Relaxed surfaces of Zn3Se2S (Cc)

Miller indices refer to the conventional cell with roughly a = 6.9 Å, b = 12.0 Å, c = 6.9 Å, beta = 109.5°. A slab's termination, or an adsorbate's site, needn't be the most stable one. Unless it was free, the lattice is the bulk crystal's, which may come from another functional.

A (010) slab with H added as an adsorbate (1 H, 4 S, 8 Se and 12 Zn atoms, net moment 1 μB), relaxed in r2SCAN with the first 12 atoms held:
25
Lattice="6.8223 0 0 -2.272 6.4361 0 0 0 23.9315" pbc="T T F"
Se 0.018 2.485 5.605
S 2.327 5.669 5.676
Zn 6.568 0.201 6.214
Zn 2.081 3.492 6.242
Zn 1.279 6.416 7.588
Zn -0.964 3.178 7.721
Se 3.525 2.412 7.816
Se -1.023 5.631 7.775
S 0.104 2.424 9.71
Se 2.37 5.637 9.687
Zn 0.109 0.076 9.776
Zn 2.338 3.178 9.85
Zn -1.062 3.185 11.591
Zn 3.517 0.067 11.662
S 3.527 2.418 11.71
Se -1.046 5.637 11.743
Se 0.107 2.408 13.617
Zn 2.441 3.178 13.657
Se 2.367 5.631 13.678
Zn -2.143 6.403 13.839
Zn 3.089 0.162 15.232
Zn -1.182 3.381 15.448
Se 3.315 2.459 15.833
S -1.139 5.625 15.754
H 5.674 2.255 16.62

A (010) slab with H added as an adsorbate (1 H, 4 S, 8 Se and 12 Zn atoms, net moment 1 μB), relaxed in r2SCAN with the first 12 atoms held:
25
Lattice="6.8223 0 0 -2.272 6.4361 0 0 0 23.9315" pbc="T T F"
Se 0.018 2.485 5.605
S 2.327 5.669 5.676
Zn 6.568 0.201 6.214
Zn 2.081 3.492 6.242
Zn 1.279 6.416 7.588
Zn -0.964 3.178 7.721
Se 3.525 2.412 7.816
Se -1.023 5.631 7.775
S 0.104 2.424 9.71
Se 2.37 5.637 9.687
Zn 0.109 0.076 9.776
Zn 2.338 3.178 9.85
Zn 3.497 0.077 11.642
Zn -1.042 3.173 11.608
S 3.531 2.415 11.691
Se -1.054 5.64 11.759
Se 0.22 2.452 13.643
Zn 2.553 3.259 13.73
Se 2.373 5.727 13.675
Zn 0.163 0.016 13.876
H 4.299 3.724 13.897
Zn 5.509 3.555 15.152
Zn 3.145 0.224 15.273
S -1.088 5.711 15.818
Se 3.459 2.477 15.965

A (010) slab with H added as an adsorbate (1 H, 4 S, 8 Se and 12 Zn atoms, net moment 1 μB), relaxed in r2SCAN with the first 12 atoms held:
25
Lattice="6.8223 0 0 -2.272 6.4361 0 0 0 23.9315" pbc="T T F"
Se 0.018 2.485 5.605
S 2.327 5.669 5.676
Zn 6.568 0.201 6.214
Zn 2.081 3.492 6.242
Zn 1.279 6.416 7.588
Zn -0.964 3.178 7.721
Se 3.525 2.412 7.816
Se -1.023 5.631 7.775
S 0.104 2.424 9.71
Se 2.37 5.637 9.687
Zn 0.109 0.076 9.776
Zn 2.338 3.178 9.85
Zn -1.082 3.165 11.573
Zn 3.553 0.079 11.696
S 3.513 2.426 11.73
Se -1.012 5.621 11.71
Se 0.138 2.405 13.6
Zn 2.494 3.194 13.731
Se 2.321 5.649 13.731
Zn -2.226 6.409 13.667
Zn 5.435 3.363 15.151
S -0.917 5.607 15.506
Se 3.394 2.55 15.891
Zn 3.813 0.111 15.986
H -1.786 5.847 16.511

A (010) slab with H added as an adsorbate (1 H, 4 S, 8 Se and 12 Zn atoms, net moment 1 μB), relaxed in r2SCAN with the first 12 atoms held:
25
Lattice="6.8223 0 0 -2.272 6.4361 0 0 0 23.9315" pbc="T T F"
Se 0.018 2.485 5.605
S 2.327 5.669 5.676
Zn 6.568 0.201 6.214
Zn 2.081 3.492 6.242
Zn 1.279 6.416 7.588
Zn -0.964 3.178 7.721
Se 3.525 2.412 7.816
Se -1.023 5.631 7.775
S 0.104 2.424 9.71
Se 2.37 5.637 9.687
Zn 0.109 0.076 9.776
Zn 2.338 3.178 9.85
Zn -1.062 3.191 11.577
Zn 3.53 0.048 11.694
S 3.537 2.408 11.69
Se -1.043 5.642 11.754
Se 0.133 2.408 13.615
Zn 2.435 3.26 13.564
Se 2.357 5.676 13.728
Zn -2.119 6.386 13.863
Zn -1.252 3.573 15.166
Se 3.566 2.287 15.58
S -1.178 5.674 15.835
Zn 1.145 5.866 15.958
H 2.935 3.241 16.515

A (010) slab with H added as an adsorbate (1 H, 4 S, 8 Se and 12 Zn atoms), relaxed in r2SCAN with the first 12 atoms held:
25
Lattice="6.8223 0 0 -2.272 6.4361 0 0 0 23.9315" pbc="T T F"
Se 0.018 2.485 5.605
S 2.327 5.669 5.676
Zn 6.568 0.201 6.214
Zn 2.081 3.492 6.242
Zn 1.279 6.416 7.588
Zn -0.964 3.178 7.721
Se 3.525 2.412 7.816
Se -1.023 5.631 7.775
S 0.104 2.424 9.71
Se 2.37 5.637 9.687
Zn 0.109 0.076 9.776
Zn 2.338 3.178 9.85
Zn -1.062 3.185 11.594
Zn 3.515 0.07 11.673
S 3.525 2.418 11.708
Se -1.038 5.646 11.733
Se 0.113 2.458 13.637
Zn 2.47 3.186 13.678
Se 2.398 5.649 13.654
Zn 0.142 0.021 13.82
Zn 5.493 3.59 15.216
Zn 3.432 0.059 15.646
S -1 5.771 15.684
Se 3.426 2.588 15.817
H 2.332 6.405 16.684

A (010) slab (6 S, 12 Se and 18 Zn atoms), relaxed in r2SCAN+rVV10 with the first 17 atoms held:
36
Lattice="6.793 0 0 -2.2624 6.4081 0 0 0 29.7252" pbc="T T F"
Zn 3.446 0.121 10.976
S 3.442 2.452 10.951
Se -1.089 5.651 10.983
Se 0.039 2.454 12.912
Zn 2.345 3.228 12.856
Zn 0.08 0.024 13.016
Se 2.305 5.658 12.961
Se 3.439 2.447 14.89
Zn -1.082 3.325 14.897
S -1.085 5.656 14.922
Zn 3.395 0.001 14.968
Zn 6.792 0.001 16.791
S 2.311 5.656 16.837
Se 0.042 2.447 16.869
Zn 2.315 3.325 16.862
Zn 3.476 0.024 18.742
Se -1.092 5.658 18.798
Se -1.181 5.699 6.848
Se 3.363 2.528 6.904
Zn 3.138 0.252 7.48
Zn 5.447 3.448 7.575
Zn 0.092 0.092 8.922
Zn 2.306 3.175 8.999
Se 2.34 5.631 9.04
S 0.065 2.436 9.053
Zn -1.127 3.199 10.928
Se 3.421 2.459 18.86
Zn -1.057 3.22 18.881
S 0.053 2.441 20.798
Se 2.331 5.638 20.762
Zn 0.091 0.092 20.868
Zn 2.27 3.198 20.928
Zn 5.369 3.439 22.233
Zn 3.125 0.317 22.292
S 3.395 2.492 22.813
Se -1.177 5.702 22.938

A (13-3) slab (18 S, 36 Se and 54 Zn atoms), relaxed in r2SCAN+rVV10 with the first 36 atoms held:
108
Lattice="11.7711 0 0 -3.9257 11.0989 0 0 0 29.7749" pbc="T T F"
Se 0.513 2.034 12.921
S 4.432 2.019 12.917
Se 8.383 2.055 12.935
Zn 2.54 3.381 12.933
Zn 6.335 3.367 12.919
Zn 10.339 3.519 12.923
Se 0.51 7.57 12.911
S 4.455 7.602 12.94
Se 8.368 7.596 12.93
Zn 2.537 8.928 12.932
Zn 6.344 8.97 12.854
Zn -1.434 9.03 12.999
Zn 4.385 0.646 14.815
Zn 0.578 0.605 14.893
S -1.453 4.794 14.878
Se 2.498 4.83 14.897
Se 6.399 4.809 14.883
Zn 0.45 6.142 14.88
Zn 8.426 6.156 14.894
Zn 4.453 6.294 14.884
Se 6.396 10.345 14.872
S -1.43 10.377 14.902
Se 2.483 10.371 14.891
Zn 8.378 0.706 14.96
Se 4.437 2.021 16.833
Zn 10.271 3.421 16.776
Se 0.514 7.585 16.844
S 4.433 7.57 16.839
Zn 6.336 8.918 16.841
Zn -1.432 9.069 16.846
Se 0.523 2.047 16.852
S 8.381 2.054 16.863
Zn 6.464 3.38 16.854
Zn 2.493 3.482 16.921
Se 8.384 7.605 16.858
Zn 2.541 8.932 16.856
Se 2.498 4.703 6.828
Se -1.422 10.261 6.832
Se 2.458 10.258 6.825
Se -1.444 4.723 6.852
S 6.385 4.68 6.961
S 6.405 10.244 6.988
Zn 0.479 0.209 7.485
Zn 8.408 0.206 7.49
Zn 4.446 0.331 7.543
Zn 4.498 5.779 7.506
Zn 8.292 5.758 7.485
Zn 0.535 5.854 7.522
Zn 2.547 3.407 8.885
Zn 6.343 3.405 8.883
Zn -1.373 8.951 8.879
Zn 2.402 8.959 8.878
Se 0.515 2.042 9.008
S 4.447 2.043 9.045
Se 8.371 2.042 9.016
Zn 10.329 3.51 8.957
S 0.515 7.569 9.02
Se 4.436 7.611 9.033
Se 8.372 7.588 9.012
Zn 6.408 9.051 8.96
S -1.429 4.802 10.948
Se 2.481 4.792 10.936
Se 6.395 4.782 10.942
Zn 0.46 6.184 10.922
Se -1.432 10.347 10.938
Se 2.472 10.338 10.934
S 6.396 10.329 10.95
Zn 0.455 0.59 10.975
Zn 8.427 0.596 10.991
Zn 4.444 0.724 10.993
Zn 8.433 6.144 10.989
Zn 4.44 6.242 11.058
Zn 4.389 6.187 18.72
Zn 0.576 0.593 18.791
Zn 4.38 0.582 18.784
Zn 8.383 0.74 18.783
Se -1.447 4.772 18.829
S 2.496 4.812 18.833
Se 6.407 4.797 18.841
Zn 0.577 6.145 18.795
S -1.452 10.327 18.827
Se 6.396 10.336 18.836
Se 2.504 10.358 18.833
Zn 8.376 6.244 18.851
S 8.365 2.044 20.734
Se 4.448 7.572 20.746
Se 0.532 2.045 20.762
Se 4.443 2.04 20.755
Zn 2.491 3.513 20.825
Se 0.524 7.597 20.763
S 8.371 7.615 20.751
Zn -1.494 8.988 20.797
Zn 6.467 3.412 20.89
Zn 10.268 3.398 20.886
Zn 2.5 9.028 20.917
Zn 6.453 8.963 20.896
Zn 8.336 0.296 22.203
Zn 8.376 5.891 22.241
Zn 4.476 0.214 22.289
Zn 0.536 0.25 22.324
Zn 4.413 5.749 22.282
Zn 0.553 5.763 22.289
S 2.481 4.71 22.793
S 2.512 10.332 22.813
Se -1.461 4.7 22.939
Se 6.436 4.707 22.947
Se -1.426 10.173 22.925
Se 6.367 10.264 22.947

A (101) slab (18 S, 36 Se and 54 Zn atoms), relaxed in r2SCAN+rVV10 with the first 36 atoms held:
108
Lattice="11.0934 0 0 0 11.7724 0 0 0 29.7626" pbc="T T F"
S 1.392 0.957 12.921
Se 6.939 0.99 12.916
Zn 0.048 2.863 12.921
Zn 5.595 3.023 12.921
Se 1.392 4.897 12.916
S 6.938 4.929 12.921
Zn 5.541 6.798 12.856
Se 6.932 8.805 12.919
Se 1.385 8.854 12.919
Zn 11.088 10.861 12.856
Zn 11.061 6.869 12.983
Zn 5.514 10.79 12.983
Zn 2.767 0.912 14.818
Zn 8.314 4.975 14.818
Zn 8.286 0.983 14.945
Se 4.158 2.918 14.881
Se 9.705 2.968 14.881
Zn 2.74 4.904 14.945
S 9.711 6.844 14.883
Se 4.164 6.876 14.878
Zn 8.367 8.749 14.883
Zn 2.821 8.909 14.883
S 4.164 10.815 14.883
Se 9.711 10.783 14.878
Se 1.39 0.99 16.84
S 6.937 0.957 16.845
Zn 5.593 2.863 16.845
Zn 0.046 3.023 16.845
S 1.39 4.929 16.845
Se 6.937 4.897 16.84
Zn 11.086 6.798 16.78
Se 1.384 8.805 16.843
Se 6.93 8.854 16.843
Zn 5.54 10.861 16.78
Zn 5.512 6.869 16.907
Zn 11.059 10.79 16.907
Se 4.269 2.925 6.815
Se 9.816 2.961 6.815
Se 4.267 6.868 6.849
Se 9.813 10.791 6.849
S 9.834 6.846 6.952
S 4.288 10.812 6.952
Zn 3.19 0.928 7.492
Zn 8.673 0.995 7.518
Zn 3.126 4.891 7.518
Zn 8.737 4.958 7.492
Zn 8.769 8.759 7.479
Zn 3.222 8.9 7.479
Zn 5.567 2.866 8.869
Zn 0.02 3.02 8.869
Zn 0.028 6.799 8.866
Zn 5.575 10.859 8.866
Se 1.371 0.989 9.028
S 6.951 0.973 9.014
S 1.404 4.913 9.014
Se 6.917 4.898 9.028
Zn 5.469 6.869 8.959
Se 1.388 8.821 9.002
Se 6.935 8.837 9.002
Zn 11.016 10.789 8.959
Zn 8.329 0.921 10.923
Se 9.734 2.925 10.923
Se 4.187 2.961 10.923
Zn 2.782 4.965 10.923
S 4.178 6.845 10.939
Se 9.741 6.871 10.937
Se 4.194 10.787 10.937
S 9.724 10.813 10.939
Zn 2.752 0.983 11.044
Zn 8.299 4.903 11.044
Zn 2.833 8.758 10.976
Zn 8.379 8.901 10.976
Zn 8.329 0.915 18.716
Zn 2.783 4.971 18.716
Zn 2.743 0.99 18.843
Se 9.73 2.921 18.839
Se 4.184 2.965 18.839
Zn 8.29 4.897 18.843
S 4.185 6.844 18.83
Se 9.726 6.872 18.816
Zn 2.829 8.748 18.789
Zn 8.376 8.911 18.789
Se 4.179 10.787 18.816
S 9.731 10.815 18.83
S 1.372 0.974 20.744
Se 6.94 0.988 20.737
Se 1.393 4.898 20.737
S 6.918 4.912 20.744
Zn 5.526 6.806 20.794
Se 1.382 8.837 20.76
Se 6.928 8.821 20.76
Zn 11.073 10.853 20.794
Zn 0.014 2.881 20.895
Zn 5.561 3.005 20.895
Zn 11.051 6.861 20.907
Zn 5.504 10.798 20.907
Zn 3.121 0.94 22.211
Zn 8.668 4.946 22.211
Zn 8.729 0.981 22.306
Zn 3.182 4.905 22.306
Zn 8.759 8.786 22.286
Zn 3.212 8.873 22.286
S 9.754 6.835 22.807
S 4.207 10.824 22.807
Se 4.263 2.896 22.947
Se 9.809 2.99 22.947
Se 4.335 6.882 22.917
Se 9.882 10.777 22.917

A (33-1) slab (18 S, 36 Se and 54 Zn atoms), relaxed in r2SCAN+rVV10 with the first 36 atoms held:
108
Lattice="6.7966 0 0 -0.0056 19.2165 0 0 0 29.7639" pbc="T T F"
Se 0.856 2.352 12.913
Zn 3.165 3.12 12.857
Se 3.136 5.555 12.921
Se 5.418 8.759 12.923
S 0.883 11.956 12.926
Zn 3.053 12.816 12.904
S 3.107 15.159 12.902
Zn 5.305 15.935 12.905
Se 5.372 18.367 12.898
Zn 0.892 19.134 12.856
Zn 5.447 6.327 12.985
Zn 0.909 9.613 12.974
Zn 6.558 12.729 14.817
Zn 2.029 15.932 14.819
Se 4.287 2.354 14.885
Zn 6.575 3.209 14.936
S 6.549 5.551 14.887
Zn 1.923 6.411 14.866
S 1.976 8.754 14.864
Zn 4.175 9.53 14.866
Se 4.242 11.962 14.86
Se 6.517 15.164 14.874
Se 2 18.367 14.883
Zn 4.311 19.139 14.946
Zn 0.792 0.007 16.828
S 0.846 2.35 16.826
Zn 3.044 3.126 16.828
Se 3.111 5.558 16.822
Zn 5.428 6.325 16.779
Se 5.386 8.76 16.836
Zn 0.899 9.528 16.781
Se 0.869 11.963 16.845
Se 3.151 15.166 16.846
S 5.413 18.363 16.849
Zn 3.18 12.734 16.908
Zn 5.439 16.021 16.898
Se 4.129 2.467 6.834
Se 6.45 5.664 6.838
Se 1.971 8.8 6.837
Se 1.848 18.409 6.811
S 6.417 15.183 6.922
S 4.221 11.987 6.952
Zn 3.916 0.184 7.439
Zn 6.212 3.393 7.466
Zn 1.743 6.543 7.537
Zn 4 9.817 7.54
Zn 6.152 13.018 7.492
Zn 1.591 16.142 7.456
Zn 5.346 6.404 8.878
Zn 0.821 9.493 8.862
Zn 3.166 12.721 8.861
Zn 5.413 15.938 8.853
Zn 0.917 19.116 8.942
Se 0.886 2.347 9.021
Zn 3.184 3.206 8.954
S 3.158 5.557 9.024
S 5.396 8.75 8.997
Se 0.86 11.931 8.993
Se 3.111 15.158 9.007
Se 5.38 18.376 9.011
S 4.221 2.361 10.913
Se 6.493 5.564 10.913
Zn 2.021 6.33 10.921
Se 1.979 8.769 10.927
Zn 4.298 9.528 10.916
Se 4.255 11.971 10.947
Se 6.526 15.174 10.939
S 1.987 18.376 10.929
Zn 4.172 0.014 10.97
Zn 6.429 3.126 10.968
Zn 6.574 12.733 11.035
Zn 2.023 16.029 11.034
Zn 6.548 3.137 18.716
Zn 4.28 19.141 18.72
Se 4.235 2.365 18.81
Se 6.513 5.574 18.831
Zn 2.037 6.347 18.839
Se 2.001 8.784 18.839
Zn 4.306 9.622 18.836
S 4.267 11.969 18.84
Zn 6.447 12.819 18.772
S 6.493 15.169 18.817
Zn 1.902 15.937 18.773
Se 1.958 18.38 18.802
S 5.382 8.748 20.731
Se 0.852 11.953 20.731
Se 3.139 15.146 20.736
Se 5.411 18.369 20.747
Se 0.874 2.378 20.757
S 3.138 5.558 20.752
Zn 3.184 12.7 20.82
Zn 5.458 15.927 20.809
Zn 3.164 3.217 20.884
Zn 5.331 6.398 20.857
Zn 0.8 9.509 20.881
Zn 0.916 19.162 20.901
Zn 3.902 0.234 22.248
Zn 1.683 6.519 22.22
Zn 3.974 9.734 22.225
Zn 6.119 3.376 22.268
Zn 6.232 13.016 22.318
Zn 1.718 16.266 22.291
S 4.157 2.41 22.802
S 1.961 18.446 22.823
Se 6.387 5.64 22.915
Se 1.914 8.776 22.913
Se 4.179 11.992 22.921
Se 6.45 15.29 22.938
